Relaxed structures from a DFT study of the Σ3 (22-1)/(001)[1-10] asymmetric tilt grain boundary in diamond-cubic Si

They can include metastable forms and reference structures, such as a clean host or a free molecule. Learned potentials proposed many of the starting structures, and made any amorphous part.

One form of the boundary (Si156), relaxed in r2SCAN:
156
Lattice="7.6993 0 -0.0001 3.8497 11.549 0.0006 1.9266 -1.7222 35.5844" pbc="T T T"
Si 3.85 9.248 0.209
Si 7.699 9.256 0.213
Si 5.772 10.544 0.624
Si 9.627 10.544 0.624
Si 5.774 6.095 1.149
Si 9.625 6.095 1.149
Si 3.85 7.374 1.638
Si 7.699 7.376 1.628
Si 3.85 2.934 2.042
Si 7.7 2.945 2.054
Si 1.934 4.206 2.566
Si 5.766 4.206 2.566
Si 5.773 11.176 2.879
Si 9.626 11.176 2.879
Si 3.85 0.912 3.23
Si 7.699 0.915 3.232
Si 3.85 8.04 3.924
Si 7.7 8.041 3.904
Si 5.776 9.334 4.357
Si 9.623 9.334 4.356
Si 5.759 4.88 4.848
Si 9.641 4.88 4.849
Si 7.7 6.14 5.299
Si 3.85 1.569 5.444
Si 3.85 6.186 5.389
Si 7.7 1.555 5.454
Si 1.929 2.959 6.205
Si 5.771 2.959 6.204
Si 5.786 10.052 6.624
Si 9.614 10.051 6.624
Si 3.85 -0.192 6.983
Si 7.7 -0.219 6.991
Si 7.7 6.884 7.545
Si 3.85 6.961 7.689
Si 3.851 3.205 7.788
Si 7.7 3.158 7.786
Si 5.828 8.215 8.086
Si 9.572 8.215 8.086
Si 3.851 1.159 8.939
Si 7.699 1.121 8.953
Si 3.85 5.095 9.121
Si 7.7 5.076 9.067
Si 1.933 1.053 10.289
Si 5.767 1.052 10.291
Si 6.465 8.715 10.339
Si 8.935 8.715 10.339
Si 5.791 4.968 10.419
Si 9.609 4.967 10.419
Si 5.829 10.643 11.594
Si 9.571 10.641 11.597
Si 1.922 2.975 11.674
Si 5.779 2.977 11.676
Si 5.843 6.89 11.735
Si 9.556 6.89 11.735
Si 11.551 10.62 12.922
Si 3.85 2.993 13.032
Si 7.701 2.975 13.039
Si 3.85 6.912 13.007
Si 7.699 10.71 13.037
Si 7.7 6.812 13.153
Si 7.699 1.009 14.326
Si 3.851 1.073 14.401
Si 3.849 4.947 14.356
Si 7.698 8.787 14.417
Si 11.552 8.787 14.397
Si 7.701 4.873 14.45
Si 1.909 1.049 15.729
Si 5.791 1.05 15.734
Si 5.754 4.909 15.76
Si 9.646 4.919 15.766
Si 5.771 8.772 15.764
Si 9.628 8.784 15.755
Si 5.772 2.976 17.106
Si 9.627 2.976 17.099
Si 5.771 6.837 17.12
Si 9.629 6.862 17.115
Si 5.772 10.691 17.112
Si 9.628 10.693 17.118
Si 3.847 -0.864 18.466
Si 7.703 -0.862 18.472
Si 3.846 2.966 18.469
Si 7.704 2.992 18.464
Si 3.848 6.853 18.485
Si 7.702 6.853 18.479
Si 3.847 1.044 19.83
Si 7.703 1.057 19.821
Si 3.829 4.91 19.818
Si 7.721 4.919 19.824
Si 7.683 8.779 19.85
Si 11.566 8.78 19.856
Si 5.774 4.956 21.134
Si 1.923 1.042 21.188
Si 5.777 1.042 21.168
Si 9.626 4.882 21.228
Si 9.624 8.755 21.184
Si 5.776 8.82 21.258
Si 5.775 3.017 22.431
Si 5.776 -0.881 22.548
Si 5.774 6.853 22.545
Si 9.625 2.917 22.577
Si 9.625 6.836 22.552
Si 1.924 -0.791 22.663
Si 3.918 2.939 23.849
Si 7.632 2.939 23.849
Si 7.696 6.852 23.909
Si 11.553 6.854 23.91
Si 3.904 -0.812 23.988
Si 7.646 -0.814 23.99
Si 4.54 1.114 25.245
Si 7.01 1.114 25.245
Si 3.866 4.862 25.166
Si 7.684 4.861 25.166
Si 7.708 8.777 25.293
Si 11.542 8.776 25.296
Si 9.625 4.734 26.464
Si 5.775 4.753 26.517
Si 5.776 8.708 26.632
Si 9.624 8.67 26.646
Si 3.903 1.613 27.498
Si 7.647 1.613 27.498
Si 9.624 6.624 27.797
Si 5.775 6.671 27.799
Si 9.625 2.868 27.896
Si 5.775 2.945 28.039
Si 5.775 10.048 28.594
Si 9.625 10.02 28.602
Si 3.861 -0.223 28.961
Si 7.689 -0.223 28.96
Si 7.704 6.87 29.38
Si 11.546 6.869 29.379
Si 5.775 8.274 30.131
Si 9.625 8.259 30.14
Si 9.625 3.643 30.195
Si 5.775 3.689 30.286
Si 3.834 4.949 30.736
Si 7.716 4.949 30.736
Si 3.851 0.495 31.228
Si 7.699 0.495 31.228
Si 5.775 1.788 31.68
Si 9.625 1.789 31.661
Si 5.775 8.913 32.352
Si 9.625 8.917 32.355
Si 3.849 -1.347 32.706
Si 7.702 -1.347 32.706
Si 7.709 5.622 33.018
Si 11.541 5.622 33.018
Si 5.775 6.884 33.53
Si 9.625 6.895 33.542
Si 9.625 2.455 33.946
Si 5.776 2.453 33.957
Si 3.85 3.734 34.436
Si 7.701 3.734 34.436
Si 3.848 -0.715 34.961
Si 7.703 -0.715 34.961
Si 5.776 0.572 35.372
Si 9.625 0.581 35.376

One form of the boundary (Si156), relaxed in r2SCAN:
156
Lattice="7.6993 0 -0.0001 0 11.549 0.0003 0.9813 -5.6997 35.6662" pbc="T T T"
Si 1.955 9.262 0.213
Si 5.794 9.255 0.209
Si 0.022 10.537 0.615
Si 3.886 10.557 0.646
Si 3.834 6.105 1.136
Si 7.688 6.099 1.146
Si 1.904 7.38 1.638
Si 5.757 7.378 1.631
Si 1.902 2.926 2.046
Si 5.752 2.936 2.059
Si 3.811 4.219 2.522
Si 7.679 4.205 2.553
Si 7.739 -0.396 2.865
Si 3.925 -0.35 2.911
Si 1.969 0.888 3.222
Si 5.884 0.942 3.305
Si 1.868 8.045 3.932
Si 5.72 8.029 3.916
Si 3.787 9.334 4.364
Si 7.627 9.331 4.378
Si 3.78 4.891 4.782
Si 7.686 4.866 4.844
Si 5.712 6.114 5.298
Si 2.06 1.529 5.425
Si 1.852 6.182 5.39
Si 6.022 1.6 5.544
Si 4.05 2.794 5.764
Si 0.312 2.907 6.104
Si 3.671 10.041 6.636
Si 7.501 10.036 6.665
Si 1.742 -0.207 7.019
Si 5.581 -0.187 7.014
Si 5.498 6.826 7.545
Si 1.653 6.905 7.708
Si 4.182 3.076 8.021
Si 1.693 3.113 8.117
Si 3.632 8.174 8.079
Si 7.37 8.172 8.122
Si 5.194 1.115 8.952
Si 5.204 4.963 8.989
Si 1.461 1.008 9.067
Si 1.444 5.095 9.23
Si 7.151 1.024 10.295
Si 3.376 0.904 10.409
Si 7.124 4.88 10.39
Si 4.147 8.646 10.366
Si 6.616 8.661 10.373
Si 3.398 4.971 10.508
Si 7.152 -0.94 11.63
Si 3.438 -1.034 11.685
Si 3.407 2.912 11.699
Si 7.239 2.923 11.699
Si 7.129 6.8 11.75
Si 3.461 6.874 11.813
Si 1.436 -0.993 12.966
Si 1.475 2.925 13.046
Si 1.435 6.844 13.03
Si 5.309 -0.924 13.11
Si 5.318 2.916 13.074
Si 5.312 6.773 13.221
Si 1.465 0.961 14.358
Si 5.304 1.006 14.448
Si 1.467 4.875 14.378
Si 1.414 8.717 14.439
Si 5.306 4.81 14.478
Si 5.305 8.726 14.503
Si 3.362 0.997 15.785
Si 7.254 0.99 15.764
Si 3.361 4.839 15.797
Si 7.257 4.844 15.773
Si 3.349 8.714 15.805
Si 7.226 8.714 15.836
Si 7.253 2.921 17.127
Si 3.373 6.769 17.148
Si 7.232 6.758 17.142
Si 3.369 -0.914 17.166
Si 7.234 -0.905 17.165
Si 3.354 2.92 17.171
Si 1.448 -0.908 18.524
Si 5.307 -0.919 18.518
Si 1.427 2.929 18.54
Si 5.326 2.93 18.495
Si 1.446 6.755 18.501
Si 5.311 6.764 18.501
Si 1.454 -2.864 19.83
Si 5.331 -2.864 19.861
Si 1.423 1.006 19.893
Si 5.319 1.011 19.87
Si 1.427 4.861 19.902
Si 5.318 4.853 19.882
Si 3.375 -2.876 21.164
Si 7.267 -2.867 21.228
Si 3.375 1.04 21.188
Si 3.376 4.844 21.218
Si 7.214 0.975 21.288
Si 7.216 4.889 21.308
Si 3.368 -0.923 22.446
Si 7.245 -0.994 22.637
Si 3.362 2.934 22.593
Si 7.205 2.925 22.621
Si 3.371 6.774 22.557
Si 7.244 6.843 22.7
Si 5.219 -1.024 23.854
Si 1.551 -0.95 23.917
Si 1.441 2.927 23.967
Si 5.273 2.939 23.967
Si 1.529 6.79 24.036
Si 5.242 6.884 23.981
Si 5.282 0.879 25.158
Si 2.064 -2.811 25.293
Si 4.533 -2.796 25.3
Si 1.556 0.97 25.277
Si 5.305 4.946 25.257
Si 1.53 4.826 25.371
Si 7.236 0.755 26.436
Si 7.219 4.842 26.6
Si 3.476 0.887 26.677
Si 3.486 4.735 26.715
Si 1.31 -2.322 27.545
Si 6.988 2.737 27.55
Si 5.048 -2.324 27.587
Si 4.498 2.774 27.645
Si 7.027 -1.055 27.958
Si 3.183 -0.976 28.122
Si 6.938 6.057 28.647
Si 3.099 6.037 28.652
Si 1.179 -4.186 29.002
Si 5.01 -4.191 29.03
Si 8.368 2.943 29.562
Si 4.63 3.057 29.902
Si 2.659 4.25 30.122
Si 6.621 4.321 30.241
Si 6.829 -0.331 30.276
Si 2.969 -0.264 30.368
Si 0.995 0.984 30.823
Si 4.9 0.959 30.885
Si 1.053 -3.481 31.289
Si 4.893 -3.484 31.302
Si 6.812 -2.195 31.734
Si 2.96 -2.179 31.75
Si 2.796 4.909 32.361
Si 6.711 4.962 32.444
Si 0.941 6.246 32.801
Si 4.755 6.2 32.755
Si 1.001 1.645 33.113
Si 4.869 1.631 33.144
Si 2.929 2.914 33.607
Si 6.778 2.924 33.62
Si 2.924 -1.528 34.036
Si 6.776 -1.53 34.028
Si 4.846 -0.255 34.531
Si 0.993 -0.249 34.52
Si 4.794 -4.707 35.02
Si 8.658 -4.687 35.051
Si 2.886 -3.404 35.457
Si 6.725 -3.412 35.454

One form of the boundary (Si138), relaxed in r2SCAN:
138
Lattice="7.6993 0 0 0 11.549 0.0002 -1.9379 -4.3201 31.4403" pbc="T T T"
Si 0.988 6.411 0.185
Si 4.787 6.423 0.257
Si 4.799 1.923 0.5
Si 0.975 1.882 0.693
Si 2.896 3.196 1.069
Si 6.727 3.156 1.08
Si 6.733 10.318 1.547
Si 2.893 10.228 1.858
Si 4.815 0.057 2.011
Si 0.955 0.014 2.114
Si 1.01 7.06 2.449
Si 4.771 7.07 2.499
Si 6.743 8.31 2.739
Si 2.894 3.882 3.319
Si 6.728 3.86 3.315
Si 2.885 8.231 3.321
Si 0.931 5.126 3.747
Si 4.841 5.128 3.777
Si 0.898 0.777 4.333
Si 4.87 0.794 4.267
Si 2.886 1.992 4.696
Si 6.731 2.108 4.823
Si 6.748 8.981 4.921
Si 0.775 10.463 5.727
Si 5.002 10.473 5.678
Si 2.878 7.315 5.905
Si 0.98 5.922 5.955
Si 4.783 5.93 5.973
Si 6.734 7.178 6.38
Si 2.897 10.409 6.843
Si 2.889 2.741 6.906
Si 6.73 2.892 7.09
Si 6.723 -0.85 7.262
Si 1.046 4.105 7.448
Si 4.722 4.111 7.459
Si 2.884 8.45 8.051
Si 2.886 0.79 8.231
Si 6.727 8.56 8.295
Si 6.729 1.03 8.546
Si 1.012 8.407 9.522
Si 4.75 8.397 9.528
Si 1.037 0.784 9.702
Si 4.726 0.784 9.709
Si 4.105 4.549 9.702
Si 1.656 4.551 9.695
Si 0.997 -1.226 10.931
Si 4.766 -1.229 10.931
Si 1.024 6.49 10.902
Si 4.738 6.485 10.91
Si 1.064 2.695 11.047
Si 4.697 2.693 11.053
Si 6.731 -1.227 12.242
Si 6.732 6.454 12.206
Si 2.881 -1.208 12.345
Si 6.731 2.7 12.269
Si 2.879 6.546 12.368
Si 2.879 2.652 12.508
Si 6.731 0.72 13.591
Si 6.731 8.396 13.591
Si 6.732 4.592 13.661
Si 2.88 8.446 13.741
Si 2.88 0.684 13.752
Si 2.879 4.628 13.757
Si 0.909 0.703 15.026
Si 4.851 0.704 15.024
Si 0.904 8.429 15.032
Si 4.858 8.429 15.03
Si 0.927 4.598 15.067
Si 4.834 4.599 15.063
Si 0.904 -1.2 16.41
Si 4.857 -1.2 16.408
Si 0.927 2.63 16.377
Si 4.834 2.631 16.374
Si 0.91 6.526 16.416
Si 4.852 6.527 16.414
Si 2.881 -1.217 17.699
Si 2.882 2.601 17.683
Si 2.881 6.546 17.688
Si -0.97 -1.166 17.85
Si -0.971 2.637 17.78
Si -0.969 6.509 17.85
Si 2.883 4.578 18.933
Si 2.883 0.683 19.072
Si 2.88 8.437 19.096
Si -0.971 0.776 19.234
Si -0.97 4.529 19.172
Si -0.97 8.456 19.199
Si 1.064 4.536 20.387
Si 4.698 4.535 20.394
Si 1.023 0.744 20.531
Si 4.737 0.74 20.538
Si 0.996 8.458 20.509
Si 4.764 8.455 20.509
Si 1.656 2.68 21.738
Si 4.105 2.678 21.745
Si 1.035 6.445 21.732
Si 4.724 6.446 21.738
Si 1.012 -1.167 21.912
Si 4.749 -1.177 21.918
Si -0.968 6.199 22.894
Si -0.966 -1.331 23.145
Si 2.876 6.439 23.21
Si 2.877 -1.22 23.389
Si 1.039 3.119 23.981
Si 4.715 3.124 23.992
Si -0.961 8.08 24.178
Si -0.969 4.337 24.351
Si 2.872 4.489 24.534
Si 2.865 -3.179 24.597
Si -0.972 0.052 25.06
Si 2.883 -0.086 25.536
Si 0.979 1.299 25.467
Si 4.781 1.307 25.485
Si 4.987 -3.234 25.713
Si 0.76 -3.243 25.763
Si -0.987 -1.752 26.52
Si -0.97 5.122 26.617
Si 2.875 5.237 26.745
Si 4.863 6.452 27.107
Si 0.891 6.435 27.173
Si 0.92 2.101 27.663
Si 4.83 2.104 27.693
Si 2.877 -1.002 28.12
Si 2.868 3.348 28.121
Si -0.967 3.369 28.126
Si -0.982 -1.08 28.702
Si 0.99 0.159 28.942
Si 4.751 0.17 28.992
Si 4.806 7.215 29.326
Si 0.946 7.173 29.429
Si 2.869 -2.998 29.582
Si -0.972 -3.089 29.893
Si 2.866 4.033 30.371
Si -0.966 4.074 30.36
Si 4.786 5.347 30.747
Si 0.963 5.306 30.94
Si 0.975 0.806 31.183
Si 4.774 0.819 31.256

The cleaved cell (Si12, net moment 0.3 μB), relaxed in r2SCAN:
12
Lattice="3.8497 0 0 0 3.8497 0 0 0 29.3327" pbc="T T F"
Si 3.319 0 7.353
Si 0.114 1.924 8.556
Si 2.016 1.924 9.932
Si 2.036 0 11.281
Si 0.11 0 12.637
Si 0.107 1.924 13.99
Si 2.032 1.924 15.343
Si 2.035 0 16.696
Si 0.111 0 18.052
Si 0.091 1.924 19.4
Si 2.039 1.924 20.777
Si 1.395 0 21.98
